Relaxed structures: I-43d Bi4Si3O12(100) on I-42d SiO2(110)

1 cell of Bi4Si3O12(100) on 4 of SiO2(110), with [010] along [1-11]; the film is strained by +0.8% and −4.6% in the plane and +1.2% along its normal. The learned potential PET-MAD placed the film on the substrate, for up to three pairs of terminations. DFT then relaxed up to 6 Å on each side of the interface, with the rest of the substrate held and the rest of the film rigid, and the same atoms of each slab alone.

The interface (32 Bi, 184 O and 68 Si atoms), relaxed in r2SCAN+rVV10:
284
Lattice="10.0499 0 0 -0.5495 10.0349 0 0 0 56" pbc="T T F"
O 0.726 2.079 7.562
O 5.751 2.079 7.562
O 0.452 7.096 7.562
O 5.477 7.096 7.562
Si 1.906 2.477 8.418
Si 6.931 2.477 8.418
Si 1.631 7.495 8.418
Si 6.656 7.495 8.418
O 2.495 3.944 8.697
O 7.52 3.944 8.697
O 2.22 8.961 8.697
O 7.245 8.961 8.697
O 2.734 1.488 9.384
O 7.759 1.488 9.384
O 2.459 6.505 9.384
O 7.484 6.505 9.384
Si 2.254 4.988 9.907
Si 7.279 4.988 9.907
Si 1.98 10.005 9.907
Si 7.005 10.005 9.907
O 0.75 4.742 10.439
O 5.775 4.742 10.439
O 0.476 9.76 10.439
O 5.501 9.76 10.439
O 3.265 4.736 11.135
O 8.29 4.736 11.135
O 2.99 9.754 11.135
O 8.015 9.754 11.135
Si 0.012 0 11.661
Si 5.037 0 11.661
Si -0.263 5.017 11.661
Si 4.762 5.017 11.661
O 0.188 1.528 12.149
O 5.213 1.528 12.149
O -0.087 6.546 12.149
O 4.938 6.546 12.149
O 0.05 4.034 12.9
O 5.075 4.034 12.9
O -0.225 9.051 12.9
O 4.8 9.051 12.9
Si -0.137 2.509 13.391
Si 4.888 2.509 13.391
Si -0.412 7.526 13.391
Si 4.613 7.526 13.391
O 3.375 2.238 13.882
O 8.4 2.238 13.882
O 3.1 7.255 13.882
O 8.125 7.255 13.882
O 0.863 2.238 14.627
O 5.888 2.238 14.627
O 0.588 7.255 14.627
O 5.613 7.255 14.627
Si 2.375 2.509 15.118
Si 7.4 2.509 15.118
Si 2.1 7.526 15.118
Si 7.125 7.526 15.118
O 2.563 4.034 15.609
O 7.588 4.034 15.609
O 2.288 9.051 15.609
O 7.313 9.051 15.609
O 2.7 1.525 16.355
O 7.725 1.525 16.355
O 2.425 6.543 16.355
O 7.45 6.543 16.355
Si 2.513 0 16.845
Si 7.537 0 16.845
Si 2.238 5.017 16.845
Si 7.263 5.017 16.845
O 0.725 4.747 17.336
O 5.75 4.747 17.336
O 0.45 9.764 17.336
O 5.475 9.764 17.336
O 3.238 4.747 18.082
O 8.263 4.747 18.082
O 2.963 9.764 18.082
O 7.988 9.764 18.082
Si 0 0 18.573
Si 5.025 0 18.573
Si -0.275 5.017 18.573
Si 4.75 5.017 18.573
O 0.188 1.525 19.064
O 5.213 1.525 19.064
O -0.087 6.543 19.064
O 4.938 6.543 19.064
O 0.05 4.034 19.809
O 5.075 4.034 19.809
O -0.225 9.051 19.809
O 4.8 9.051 19.809
Si -0.137 2.509 20.3
Si 4.888 2.509 20.3
Si -0.412 7.526 20.3
Si 4.613 7.526 20.3
O 3.354 2.219 20.683
O 3.095 7.377 20.849
O 8.091 7.423 20.758
O 8.443 2.106 20.862
O 5.868 2.207 21.528
O 0.905 2.331 21.546
O 0.55 7.091 21.5
O 5.627 7.221 21.54
Si 7.378 2.407 22.048
Si 2.453 2.547 21.974
Si 2 7.54 22.03
Si 7.137 7.522 22.053
O 2.842 4.055 22.441
O 7.632 3.943 22.452
O 1.778 9.069 22.517
O 7.152 8.972 22.769
O 7.73 6.483 23.14
O 2.87 1.535 23.163
O 2.392 6.563 23.25
O 7.508 1.451 23.338
Si 2.693 0.036 23.732
Si 2.426 5.007 23.688
Si 7.474 4.98 23.669
Si 7.091 10.02 23.993
O 0.968 4.465 24.09
O 5.944 4.992 24.166
O 3.496 9.439 24.323
O 8.534 4.592 24.825
O 8.462 10.021 24.84
O 1.552 0.166 24.874
O 3.466 4.939 24.927
O 5.934 9.625 25.079
O 4.813 7.22 25.175
Si -0.043 4.052 25.273
Si 4.914 5.596 25.255
O 0.046 2.381 25.436
Si 4.53 8.808 25.394
Si 0.195 0.746 25.538
O 6.884 2.758 26.257
O 0.387 4.748 26.653
O 5.477 5.104 26.687
O 3.992 9.151 26.863
O 0.253 0.234 27.087
Si 6.56 4.009 27.239
Bi 6.306 1.196 27.659
O 7.835 4.761 27.899
Bi 8.562 6.776 27.973
Bi 0.294 3.163 28.203
O 6.64 7.458 28.344
O 8.248 1.089 28.465
O 5.912 3.161 28.5
Si 9.602 0.232 28.597
O 2.339 3.381 28.668
Bi 2.947 9.325 28.767
O 4.008 1.325 28.904
O 8.947 8.79 29.233
O 0.603 1.114 29.462
O 4.858 9.092 29.495
Si 5.703 7.7 29.641
Si 3.285 2.57 29.707
O 4.711 6.432 29.841
O 9.073 6.261 29.991
O 0.101 3.859 30.194
O 4.169 3.736 30.456
Bi 6.303 4.195 30.553
Bi 2.829 5.766 30.568
O 2.604 1.888 31.028
Si 9.574 5.109 31.038
O 6.55 7.84 31.025
O 2.42 7.958 30.99
O 6.693 2.2 31.081
Bi 8.6 8.322 31.481
O 8.524 0.355 31.629
Bi 0.546 1.706 31.599
O 0.561 9.682 31.77
O 0.746 5.679 31.936
O 8.356 4.619 31.962
Si 7.314 1.276 32.243
Si 1.836 8.802 32.263
O 3.422 5.691 32.631
O 5.779 4.395 32.711
O 6.133 0.384 32.897
O 3.039 9.679 32.899
Bi 4.001 1.756 33.132
Bi 5.171 8.311 33.133
O 7.926 2.108 33.527
O 1.245 7.955 33.525
Si 4.585 5.032 33.586
O 1.862 1.918 33.657
O 7.307 8.146 33.659
Bi 7.93 4.212 34.061
Bi 1.241 5.853 34.062
O 0.035 3.739 34.25
O 9.134 6.326 34.25
O 3.992 3.837 34.51
O 5.173 6.227 34.511
Si 0.952 2.537 34.863
Si 8.216 7.526 34.864
O 4.259 1.222 35.26
O 4.907 8.845 35.263
O 0.102 1.319 35.499
O 9.063 8.746 35.499
Bi 8.093 0.77 35.731
Bi 1.069 9.292 35.728
O 1.778 3.127 36.13
O 7.393 6.936 36.135
Si 4.856 0.016 36.18
O 7.767 2.881 36.239
O 1.406 7.182 36.238
Bi 3.864 3.31 36.646
Bi 5.305 6.756 36.647
O 5.925 4.654 36.815
O 3.246 5.412 36.813
O 6.058 0.579 37.114
O 3.106 9.49 37.115
Si 7.14 3.776 37.45
Si 2.031 6.288 37.451
O 8.684 0.636 37.857
O 0.485 9.423 37.859
O 8.339 4.662 38.081
O 0.833 5.402 38.079
Bi 0.421 3.294 38.315
Bi 8.751 6.773 38.314
O 6.545 2.938 38.707
O 2.626 7.125 38.709
Si 9.884 0.014 38.768
O 2.557 3.129 38.841
O 6.612 6.935 38.839
Bi 6.541 0.835 39.244
Bi 2.63 9.229 39.243
O 4.384 1.309 39.432
O 4.785 8.757 39.432
O 0.423 1.21 39.693
O 8.742 8.854 39.692
Si 3.466 2.508 40.046
Si 5.702 7.554 40.045
O 0.157 3.827 40.445
O 9.01 6.24 40.441
O 4.313 3.728 40.681
O 4.852 6.336 40.681
Bi 6.369 4.275 40.91
Bi 2.794 5.787 40.912
O 2.643 1.918 41.316
O 6.528 8.144 41.312
O 6.706 2.165 41.419
Si 9.607 5.034 41.362
O 2.467 7.898 41.421
Bi 0.555 1.738 41.828
Bi 8.615 8.328 41.828
O 8.546 0.395 41.995
O 0.625 9.672 41.997
O 8.405 4.473 42.297
O 0.758 5.597 42.295
Si 7.31 1.258 42.61
Si 1.866 8.832 42.624
O 5.778 4.335 43.014
O 3.34 5.621 43.059
O 6.177 0.314 43.24
O 3.07 9.744 43.165
Bi 5.013 8.265 43.438
Bi 4.09 1.863 43.626
O 7.873 2.111 43.875
Si 4.608 5.049 43.945
O 1.325 7.993 43.924
O 1.889 1.867 44.083
Bi 7.926 4.292 44.365
Bi 1.212 5.838 44.421
O 9.05 6.465 44.411
O 0.008 3.716 44.516
O 7.143 8.386 44.452
O 5.375 6.276 44.652
O 4.053 3.847 44.89
Si 0.861 2.48 45.207
Si 8.15 7.4 45.431
O 4.966 1.329 45.516
O 4.132 8.631 45.465
Bi 7.996 0.332 45.67
O -0.066 1.262 45.739
Bi 1.153 9.216 46.047
O 8.902 8.7 46.126
Si 4.767 0.003 46.414
O 3.332 5.85 46.382
O 1.623 3.113 46.465
O 7.447 6.446 46.474
Bi 5.21 7.242 46.934
O 1.183 7.253 46.901
O 3.354 0.109 47.176
Bi 3.387 3.82 47.175
O 5.63 9.642 47.171
Si 2.429 6.499 47.68
O 3.5 7.492 48.347
O 2.112 5.097 48.417

The strained slab of I-43d Bi4Si3O12(100) alone (32 Bi, 96 O and 24 Si atoms), relaxed in r2SCAN+rVV10:
152
Lattice="10.0499 0 0 -0.5495 10.0349 0 0 0 35.84" pbc="T T F"
O 7.089 2.62 6.92
O 9.169 4.36 7.682
O 9.031 0.415 7.902
Si 7.666 3.755 7.939
Bi 7.018 1.021 8.333
O 6.828 5.089 8.291
O 1.015 9.624 8.324
Bi 8.312 6.666 8.479
Bi 0.594 2.971 8.567
O 6.602 7.744 8.881
Si -0.444 9.929 8.961
O 2.519 3.672 9.17
O 4.27 1.631 9.34
O 7.737 2.793 9.318
O 4.436 8.876 9.486
O 9.058 8.675 9.831
Bi 2.607 9.824 9.898
O 0.321 1.202 9.963
Si 3.45 2.77 10.148
Si 5.544 7.861 10.089
O 0.19 3.854 10.515
O 8.746 6.08 10.541
O 4.894 6.471 10.633
O 4.283 3.862 10.999
Bi 6.444 4.198 11.101
Bi 2.91 5.817 11.059
O 2.62 1.942 11.329
O 6.354 8.424 11.416
Si 9.575 5.001 11.462
O 2.41 7.93 11.582
O 6.492 2.173 11.684
Bi 8.479 8.392 11.901
O 8.548 0.47 12.133
Bi 0.508 1.784 12.06
O 0.571 9.716 12.223
O 8.451 4.322 12.431
O 0.693 5.644 12.388
Si 7.269 1.285 12.769
Si 1.787 8.797 12.806
O 5.816 4.473 13.23
O 3.367 5.635 13.166
O 6.107 0.371 13.414
O 3.013 9.667 13.416
Bi 3.975 1.743 13.649
Bi 5.145 8.299 13.65
O 7.9 2.095 14.044
O 1.219 7.942 14.042
Si 4.559 5.019 14.103
O 1.836 1.905 14.175
O 7.282 8.133 14.176
Bi 7.904 4.199 14.578
Bi 1.215 5.84 14.579
O 0.009 3.727 14.767
O 9.108 6.313 14.767
O 3.966 3.824 15.027
O 5.147 6.215 15.028
Si 0.926 2.524 15.38
Si 8.19 7.513 15.381
O 4.233 1.21 15.777
O 4.881 8.832 15.78
O 0.076 1.306 16.016
O 9.037 8.733 16.016
Bi 8.068 0.757 16.248
Bi 1.043 9.279 16.245
O 1.752 3.114 16.647
Si 4.831 0.003 16.697
O 7.367 6.923 16.652
O 7.741 2.868 16.756
O 1.38 7.17 16.755
Bi 3.838 3.298 17.163
Bi 5.279 6.743 17.164
O 5.899 4.641 17.332
O 3.221 5.399 17.331
O 6.032 0.566 17.631
O 3.08 9.478 17.632
Si 7.115 3.764 17.967
Si 2.006 6.275 17.968
O 8.658 0.624 18.374
O 0.459 9.411 18.376
O 8.313 4.649 18.598
O 0.807 5.389 18.596
Bi 0.395 3.281 18.832
Bi 8.726 6.76 18.831
O 6.519 2.925 19.224
O 2.6 7.113 19.226
Si 9.858 0.002 19.285
O 2.531 3.116 19.358
O 6.586 6.923 19.356
Bi 6.515 0.822 19.761
Bi 2.604 9.216 19.76
O 4.358 1.296 19.949
O 4.759 8.744 19.949
O 0.397 1.197 20.21
O 8.716 8.841 20.209
Si 3.44 2.496 20.563
Si 5.676 7.542 20.562
O 0.131 3.814 20.962
O 8.984 6.227 20.958
O 4.287 3.716 21.198
O 4.826 6.324 21.198
Bi 6.343 4.262 21.427
Bi 2.768 5.774 21.43
O 2.617 1.906 21.834
O 6.502 8.132 21.829
O 6.68 2.152 21.936
Si 9.581 5.021 21.879
O 2.441 7.885 21.938
Bi 0.529 1.725 22.345
Bi 8.589 8.315 22.345
O 8.52 0.382 22.512
O 0.599 9.659 22.514
O 8.379 4.46 22.814
O 0.732 5.584 22.812
Si 7.284 1.245 23.127
Si 1.84 8.819 23.141
O 5.752 4.322 23.532
O 3.314 5.608 23.576
O 3.044 9.731 23.682
O 6.151 0.301 23.757
Bi 4.987 8.252 23.955
Bi 4.064 1.85 24.143
O 7.848 2.098 24.392
O 1.299 7.98 24.441
Si 4.582 5.036 24.462
O 1.863 1.855 24.6
Bi 7.9 4.279 24.882
Bi 1.186 5.826 24.939
O 9.024 6.452 24.928
O -0.018 3.703 25.033
O 7.117 8.373 24.969
O 5.349 6.264 25.169
O 4.027 3.834 25.407
Si 0.835 2.467 25.724
Si 8.124 7.387 25.948
O 4.94 1.316 26.033
O 4.106 8.619 25.982
Bi 7.97 0.319 26.187
O 9.958 1.249 26.256
O 8.876 8.688 26.643
Bi 1.127 9.203 26.564
O 3.306 5.837 26.899
Si 4.192 10.025 26.931
O 1.597 3.1 26.982
O 7.421 6.433 26.991
O 1.157 7.24 27.418
Bi 5.184 7.229 27.451
O 3.328 0.096 27.693
Bi 3.361 3.807 27.692
O 5.604 9.629 27.688
Si 2.403 6.486 28.198
O 2.086 5.085 28.934
O 3.474 7.479 28.864
